Relaxed structures from a DFT study of the reaction B-O + NH3 → B-NH2 + H-O of one molecule with one B-O bond in borosilicate glass with four B to 15 Si (modelled as Si30B8O72)

They can include metastable forms, forms that only their symmetry keeps from distorting, and reference structures, such as a clean host or a free molecule. Many lattices were held, and may come from another functional. Learned potentials proposed many of the starting structures, and made any amorphous part.

A cell of the film after the reaction (8 B, 3 H, 1 N, 72 O and 30 Si atoms), relaxed in r2SCAN+rVV10:
114
Lattice="11.9836 0.0909 0.2505 0.0905 11.5842 0.0179 0.25 0.0179 11.8101" pbc="T T T"
Si 0.801 1.632 0.126
Si 1.013 10.178 0.136
Si 3.22 8.14 0.195
Si 10.125 10.165 0.279
O 8.995 2.743 0.494
O 6.756 7.838 0.487
O 1.093 0.122 0.616
O 2.263 9.343 0.683
O 11.561 9.707 0.912
B 10.222 2.449 1.011
O 1.41 2.678 1.183
Si 8.157 8.153 1.173
O 9.384 11.151 1.346
O 3.384 7.096 1.425
B 9.925 6.101 1.497
O 8.795 6.809 1.797
O 10.499 2.646 2.325
O 7.96 9.193 2.395
O 10.692 5.579 2.478
O 3.548 2.89 2.643
Si 1.932 2.903 2.685
Si 8.775 10.548 2.746
Si 3.619 7.246 3.022
O 5.917 3.844 3.079
O 1.464 4.358 3.238
O 5.462 1.236 3.365
O 8.202 3.387 3.394
O 5.126 6.806 3.427
O 7.764 11.563 3.439
Si 4.869 2.706 3.537
O 3.387 8.776 3.457
B 7.145 4.217 3.565
O 1.378 1.766 3.688
Si 9.745 3.053 3.695
O 9.985 10.188 3.73
B 10.787 5.509 3.837
O 2.549 6.366 3.838
O 0.449 10.95 3.903
O 5.475 10.278 4.028
Si 6.239 0.068 4.134
O 3.074 11.294 4.054
B 2.173 5.103 4.151
O 7.257 5.411 4.223
Si 1.546 0.334 4.398
O 10.482 4.311 4.438
Si 3.928 9.961 4.385
O 9.868 1.746 4.618
O 11.225 6.573 4.564
Si 5.983 6.312 4.71
Si 11.095 10.457 4.855
O 4.542 2.914 5.113
O 2.539 4.558 5.359
O 6.557 7.575 5.53
O 11.445 9.043 5.542
O 6.419 0.371 5.715
O 5.023 5.456 5.691
Si 10.78 7.584 5.738
O 9.174 7.696 5.715
B 10.462 1.301 5.764
Si 4.025 4.207 5.936
O 3.748 9.562 5.949
O 1.433 0.486 5.996
O 10.609 11.525 5.985
H 11.229 3.171 6.393
Si 7.79 8.125 6.414
O 7.719 9.737 6.489
N 10.959 2.245 6.709
Si 6.848 11.001 7.005
H 9.361 2.691 7.098
O 8.382 2.739 7.23
O 11.311 7.036 7.156
O 3.986 3.811 7.486
Si 3.991 9.929 7.514
Si 1.578 0.394 7.588
H 11.43 1.955 7.553
O 5.496 10.465 7.708
O 7.74 7.52 7.904
O 2.948 11.078 7.975
O 7.584 0.281 8.061
O 1.753 1.916 8.121
O 0.301 11.368 8.256
Si 7.796 1.839 8.426
O 1.446 7.489 8.397
O 3.781 8.645 8.457
Si 11.831 7.513 8.601
O 3.557 6.049 8.662
O 6.387 2.565 8.8
O 6.806 5.255 8.841
Si 3.606 4.473 8.911
O 11.315 9.013 8.951
Si 2.899 7.45 9.076
Si 7.39 6.712 9.239
B 1.873 2.508 9.347
O 2.216 3.832 9.432
O 11.301 6.408 9.641
Si 11.855 10.381 9.63
Si 6.3 3.937 9.657
O 8.738 1.885 9.768
O 4.742 4.139 10.025
O 6.261 7.538 10.065
O 9.837 4.224 10.161
O 8.715 6.587 10.162
O 1.194 10.061 10.316
O 1.683 1.766 10.464
Si 10.086 5.792 10.484
O 10.672 10.876 10.648
O 2.811 7.475 10.694
Si 8.803 3.134 10.798
O 7.302 3.778 10.931
B 6.085 8.044 11.318
O 4.933 8.719 11.616
O 9.44 8.866 11.923
O 11.448 2.003 11.988
O 10.542 5.885 12.025
